Relaxed surfaces of AlInAs2 (P-4m2)

Miller indices refer to the conventional cell with roughly a = 4.2 Å, c = 5.9 Å. A slab's termination, or an adsorbate's site, needn't be the most stable one. Unless it was free, the lattice is the bulk crystal's, which may come from another functional.

A (100) slab (4 Al, 8 As and 4 In atoms), relaxed in r2SCAN with the first 8 atoms held:
16
Lattice="4.1582 0 0 0 5.8948 0 0 0 28.8937" pbc="T T F"
Al 0 0 11.328
As 2.079 1.347 11.328
In 2.079 2.947 13.407
As 0 4.548 13.407
Al 0 0 15.486
As 2.079 1.347 15.486
In 2.079 2.947 17.566
As 0 4.548 17.566
As 2.079 1.473 6.894
Al 0 0.396 7.64
In 2.079 2.888 9.149
As 0 4.501 9.287
As 2.079 1.318 19.654
Al 0 5.859 19.693
In 2.079 3.354 21.258
As 0 4.738 21.886

A (112) slab (7 Al, 14 As and 7 In atoms), relaxed in r2SCAN:
28
Lattice="5.8806 0 0 0 8.3264 0 0 0 27.0086" pbc="T T F"
As 1.498 8.23 6.935
As 1.267 4.287 7.127
In 2.615 2.132 7.684
Al 2.583 6.226 7.773
In 0.116 0.015 9.208
Al 0.091 4.173 9.287
As 4.505 6.169 9.261
As 4.511 2.18 9.462
As 1.548 4.093 11.315
Al 3.013 2.087 11.447
In 3.016 6.278 11.443
As 1.514 0.107 11.481
As 4.498 2.016 13.417
Al 0.08 0.02 13.504
In 0.101 4.183 13.504
As 4.498 6.351 13.592
As 1.514 8.259 15.528
In 3.016 2.089 15.565
Al 3.013 6.279 15.561
As 1.548 4.273 15.694
As 4.511 6.186 17.547
As 4.505 2.198 17.748
Al 0.091 4.193 17.721
In 0.116 0.025 17.801
Al 2.583 2.14 19.235
In 2.615 6.235 19.325
As 1.267 4.079 19.882
As 1.498 0.136 20.073

A (001) slab (6 Al, 12 As and 6 In atoms), relaxed in r2SCAN:
24
Lattice="5.8806 0 0 0 5.8806 0 0 0 32.0243" pbc="T T F"
In 2.94 0 8.357
As 4.674 1.734 8.663
As 1.206 4.147 8.663
Al 0 0 10.098
Al 2.94 2.94 10.098
As 1.484 1.456 11.467
As 4.396 4.425 11.467
In 0 2.94 13.043
In 2.94 0 13.087
As 4.419 1.479 14.665
As 1.461 4.402 14.665
Al 0 0 16.012
Al 2.94 2.94 16.012
As 1.479 1.461 17.359
As 4.402 4.419 17.359
In 0 2.94 18.938
In 2.94 0 18.981
As 4.425 1.484 20.558
As 1.456 4.396 20.558
Al 0 0 21.927
Al 2.94 2.94 21.927
As 1.734 1.206 23.362
As 4.147 4.674 23.362
In 0 2.94 23.667

A (110) slab (10 Al, 20 As and 10 In atoms), relaxed in r2SCAN:
40
Lattice="5.8806 0 0 0 11.7895 0 0 0 29.0415" pbc="T T F"
As 2.125 1.999 7.208
As 3.755 3.896 7.208
In 0 8.842 7.91
In 0 2.947 8.527
Al 2.648 0.57 9.101
Al 3.233 5.324 9.101
As 4.512 7.246 9.932
As 1.368 10.439 9.932
As 4.6 1.359 10.238
As 1.281 4.535 10.238
In 2.94 8.842 11.398
In 2.94 2.947 11.615
Al 5.807 5.997 11.644
Al 0.074 11.687 11.644
As 1.488 7.302 13.02
As 4.393 10.382 13.02
As 1.498 1.319 13.082
As 4.383 4.576 13.082
Al 3.002 0 14.521
In 0 2.947 14.514
Al 2.879 5.895 14.521
In 0 8.842 14.528
As 4.393 1.407 16.021
As 1.488 4.487 16.021
As 4.383 7.214 15.959
As 1.498 10.471 15.959
Al 0.074 0.102 17.397
Al 5.807 5.792 17.397
In 2.94 8.842 17.426
In 2.94 2.947 17.644
As 1.281 7.254 18.803
As 4.6 10.43 18.803
As 1.368 1.351 19.11
As 4.512 4.544 19.11
Al 3.233 6.465 19.94
Al 2.648 11.219 19.94
In 0 8.842 20.514
In 0 2.947 21.131
As 3.755 7.894 21.834
As 2.125 9.79 21.834
